Relaxed structures: R-3m SrSn2As2(0001) on P-3m1 MgI2(0001)

1 cell of SrSn2As2(0001) on 1 of MgI2(0001), with [2-1-10] along [11-20]; the film is strained by −1.8% and −1.8% in the plane and +2.1% along its normal. The learned potential PET-MAD placed the film on the substrate, for up to three pairs of terminations. DFT then relaxed up to 6 Å on each side of the interface, with the rest of the substrate held and the rest of the film rigid, and the same atoms of each slab alone.

The interface (4 As, 6 I, 3 Mg, 4 Sn and 2 Sr atoms), relaxed in r2SCAN+rVV10:
19
Lattice="4.1553 0 0 -2.0777 3.5986 0 0 0 50.4" pbc="T T F"
I 2.075 1.196 7.154
Mg 2.073 3.593 8.808
I -0.005 2.395 10.469
I 2.078 1.2 13.989
Mg 0 0 15.654
I 0 2.399 17.32
I 2.052 1.179 20.767
Mg 2.051 3.577 22.429
I -0.029 2.376 24.094
Sn 2.035 1.168 27.469
As -0.042 2.368 28.882
Sr 2.033 3.568 30.869
As 2.032 1.169 32.864
Sn -0.046 2.37 34.252
Sn 2.031 3.568 36.547
As 2.031 1.169 37.935
Sr -0.05 2.369 39.944
As 2.028 3.57 41.904
Sn 2.029 1.17 43.32

The strained slab of R-3m SrSn2As2(0001) alone (4 As, 4 Sn and 2 Sr atoms), relaxed in r2SCAN+rVV10:
10
Lattice="4.1553 0 0 -2.0777 3.5986 0 0 0 30.24" pbc="T T F"
Sn 2.032 1.162 7.167
As -0.046 2.361 8.594
Sr 2.029 3.562 10.596
As 2.03 1.162 12.584
Sn -0.048 2.362 13.972
Sn 2.03 3.561 16.267
As 2.03 1.162 17.655
Sr -0.051 2.361 19.664
As 2.026 3.563 21.623
Sn 2.027 1.163 23.04
